Relaxed surfaces of Cu3Ti3S8 (R-3m)

Miller indices refer to the conventional cell with roughly a = 7.0 Å, c = 17.6 Å. A slab's termination, or an adsorbate's site, needn't be the most stable one. Unless it was free, the lattice is the bulk crystal's, which may come from another functional.

A (0001) slab (12 Cu, 32 S and 12 Ti atoms), relaxed in r2SCAN:
56
Lattice="7.0082 0 0 0 12.1385 0 0 0 26.3295" pbc="T T F"
Cu 0 11.949 8.197
Cu 3.504 2.173 8.592
S 0 4.136 8.82
S 3.504 4.303 8.771
S 1.878 7.198 8.755
S 5.13 7.198 8.755
S 1.677 1.058 8.855
S 5.331 1.058 8.855
S 3.504 10.251 8.884
S 0 9.997 9.17
Cu 0 7.764 9.893
Ti 1.757 5.28 10.046
Ti 5.252 5.28 10.046
Ti 3.504 8.188 10.17
Ti 0 2.231 10.321
Ti 1.779 11.247 10.261
Ti 5.23 11.247 10.261
S 1.693 3.239 11.63
S 5.315 3.239 11.63
S 0 6.122 11.577
S 3.504 6.165 11.561
S 0 0.138 11.655
S 3.504 12.137 11.689
S 1.905 9.253 11.778
S 5.103 9.253 11.778
Cu 3.504 2.139 12.388
Cu 0 8.225 12.486
Cu 0 4 13.087
Cu 3.504 10.161 13.242
Cu 3.504 5.937 13.843
Cu 0 12.023 13.941
S 0 2.025 14.64
S 1.599 4.908 14.551
S 5.409 4.908 14.551
S 3.504 1.886 14.675
S 1.811 10.923 14.699
S 5.197 10.923 14.699
S 0 7.996 14.769
S 3.504 8.04 14.752
Ti 3.504 11.931 16.008
Ti 1.725 2.915 16.068
Ti 5.283 2.915 16.068
Ti 0 5.973 16.159
Ti 1.747 8.881 16.284
Ti 5.261 8.881 16.284
Cu 3.504 6.398 16.437
S 3.504 4.165 17.16
S 0 3.911 17.445
S 1.827 0.965 17.474
S 5.181 0.965 17.474
S 3.504 10.026 17.509
S 1.626 6.964 17.575
S 5.382 6.964 17.575
S 0 9.859 17.559
Cu 0 11.988 17.737
Cu 3.504 2.213 18.133

A (0001) slab (6 Cu, 16 S and 6 Ti atoms), relaxed in r2SCAN with the first 11 atoms held:
28
Lattice="7.0082 0 0 -3.5041 6.0693 0 0 0 25.5468" pbc="T T F"
S 0 0 11.654
S -1.667 3.084 11.656
S 1.667 3.084 11.656
S 0 5.971 11.656
Cu 3.504 2.023 12.382
Cu 0 4.046 13.165
Cu 0 0 13.947
S 3.504 2.023 14.676
S 0 2.122 14.673
S -1.667 5.008 14.673
S 1.667 5.008 14.673
Cu 0 0 8.111
Cu 3.504 2.023 8.338
S 1.735 1.002 8.889
S 5.273 1.002 8.889
S 0 4.046 8.856
S 3.504 4.065 8.889
Ti 0 2.057 10.255
Ti -1.723 5.041 10.255
Ti 1.723 5.041 10.255
Ti 3.504 0.045 16.195
Ti 1.791 3.012 16.195
Ti 5.217 3.012 16.195
Cu 0 0 16.49
S 1.797 1.038 17.473
S 5.211 1.038 17.473
S 0 4.046 17.463
S 3.504 3.994 17.473

A (01-15) slab (12 Cu, 32 S and 12 Ti atoms), relaxed in r2SCAN with the first 23 atoms held:
56
Lattice="7.0082 0 0 3.5041 11.6676 0 0 0 27.8863" pbc="T T F"
Cu 3.504 4.262 11.462
S 7.008 2.145 11.839
S 3.504 2.06 11.89
S 5.342 7.992 11.961
S 8.675 7.992 11.961
Ti 7.008 9.609 12.645
S 5.342 11.225 13.329
S 8.675 11.225 13.329
S 7.008 5.489 13.399
S 3.504 5.405 13.451
Cu 7.008 3.288 13.827
Cu 3.504 1.144 14.157
Ti 5.256 6.978 14.157
Ti 8.76 6.978 14.157
Cu 3.504 10.668 14.487
S 3.504 8.466 14.915
S 7.008 8.551 14.864
S 1.838 2.73 14.986
S 5.171 2.73 14.986
Ti 3.504 4.347 15.67
S 3.504 0.227 16.424
S 1.838 5.964 16.353
S 5.171 5.964 16.353
S 3.504 4.811 6.996
S 7.008 4.34 7.466
Cu 3.504 2.985 8.176
Ti 1.761 5.841 8.354
Ti 5.247 5.841 8.354
S 7.008 7.439 8.46
S 3.504 7.419 8.754
Cu 7.008 0.48 8.86
S 1.815 1.73 8.939
S 5.194 1.73 8.939
Ti 7.008 3.154 9.527
S 1.622 4.877 10.406
S 5.387 4.877 10.406
S 7.008 10.669 10.431
S 3.504 10.683 10.483
Cu 7.008 6.678 10.753
Cu 3.504 8.438 10.757
Ti 1.771 0.544 11.11
Ti 5.237 0.544 11.11
S 7.008 0.228 16.388
Cu 7.008 5.035 17.046
Cu 7.008 9.414 16.985
Cu 3.504 7.579 17.135
Ti 1.772 1.732 17.369
Ti 5.236 1.732 17.369
S 3.504 3.294 17.92
S 7.008 3.146 18.078
S 5.086 8.959 18.116
S 8.93 8.959 18.116
Ti 3.504 10.704 18.357
Cu 7.008 11.318 18.635
S 1.605 0.49 19.391
S 5.403 0.49 19.391

A (01-12) slab (9 Cu, 24 S and 9 Ti atoms), relaxed in r2SCAN with the first 14 atoms held:
42
Lattice="7.0082 0 0 0 7.084 0 0 0 28.5038" pbc="T T F"
S 1.667 5.447 12.332
S 5.342 5.447 12.332
Cu 0 0.151 12.404
Ti 0 3.693 12.404
S 1.667 1.939 12.476
S 5.342 1.939 12.476
Cu 3.504 5.437 13.617
S 0 0.29 14.845
S 3.504 0.235 14.927
Ti 1.752 1.959 14.895
Ti 5.256 1.959 14.895
S 3.504 3.629 14.944
S 0 3.683 14.862
Cu 0 5.566 16.172
S 1.931 1.905 7.263
S 5.077 1.905 7.263
S 1.981 5.405 7.463
S 5.028 5.405 7.463
Cu 3.504 3.609 7.572
Ti 3.504 0.254 7.712
Cu 0 1.824 8.449
Ti 1.722 5.364 9.835
Ti 5.286 5.364 9.835
S 0 7.066 9.849
S 0 3.652 9.924
S 3.504 0.044 10.009
S 3.504 3.78 10.04
Cu 3.504 1.923 11.247
Cu 3.504 3.863 17.198
Ti 3.504 0.299 17.411
S 1.784 1.942 17.407
S 5.224 1.942 17.407
S 1.843 5.515 17.428
S 5.165 5.515 17.428
Cu 0 1.873 18.842
Cu 3.504 2.34 19.161
Ti 1.68 5.508 19.688
Ti 5.328 5.508 19.688
S 3.504 0.159 19.883
S 0 3.877 19.994
S 0 0.031 20.212
S 3.504 4.113 20.511

A (01-18) slab (15 Cu, 40 S and 15 Ti atoms), relaxed in r2SCAN with the first 28 atoms held:
70
Lattice="7.0082 0 0 0 17.1976 0 0 0 25.9182" pbc="T T F"
S 3.504 1.363 11.436
S 0 1.455 11.4
Cu 3.504 3.605 11.402
Cu 0 5.774 11.454
Cu 3.504 7.942 11.507
S 0 10.093 11.508
S 3.504 10.185 11.473
Ti 3.504 14.373 11.454
S 1.838 15.844 12.412
S 5.171 15.844 12.412
S 1.667 7.19 12.549
S 5.342 7.19 12.549
Ti 1.752 11.517 12.48
Ti 5.256 11.517 12.48
Cu 3.504 0.062 13.506
S 0 4.473 13.525
Ti 0 8.661 13.506
S 0 12.849 13.488
S 3.504 12.941 13.452
Cu 0 15.091 13.454
Cu 0 2.231 13.559
S 3.504 4.381 13.56
Ti 1.752 5.805 14.532
Ti 5.256 5.805 14.532
S 1.667 10.132 14.464
S 5.342 10.132 14.464
S 1.838 1.478 14.601
S 5.171 1.478 14.601
S 3.504 4.992 7.063
S 0 4.444 7.447
Cu 0 0.551 7.969
Cu 3.504 3.08 8.106
S 1.837 1.623 8.493
S 5.172 1.623 8.493
Ti 1.79 5.764 8.562
Ti 5.218 5.764 8.562
S 0 7.412 8.624
Ti 0 2.901 9.257
S 3.504 7.223 9.328
S 0 15.983 9.255
S 3.504 15.817 9.466
Cu 0 13.899 9.681
Cu 3.504 11.836 10.078
S 1.651 4.443 10.412
S 5.357 4.443 10.412
Ti 1.777 0.01 10.458
Ti 5.231 0.01 10.458
S 1.739 12.995 10.522
S 5.269 12.995 10.522
Cu 0 8.044 10.729
Cu 3.504 9.122 15.044
S 0 7.246 15.449
Cu 0 11.588 15.519
S 0 15.982 15.516
S 3.504 15.969 15.484
S 3.504 7.037 15.599
Ti 3.504 3.009 15.688
Cu 3.504 13.582 15.741
Cu 0 2.931 15.998
S 1.751 4.361 16.455
S 5.257 4.361 16.455
S 1.55 12.788 16.684
S 5.459 12.788 16.684
Ti 1.765 0.045 16.782
Ti 5.244 0.045 16.782
Ti 0 14.52 17.288
S 0 1.367 17.646
S 3.504 1.503 17.598
S 1.723 15.645 18.383
S 5.285 15.645 18.383
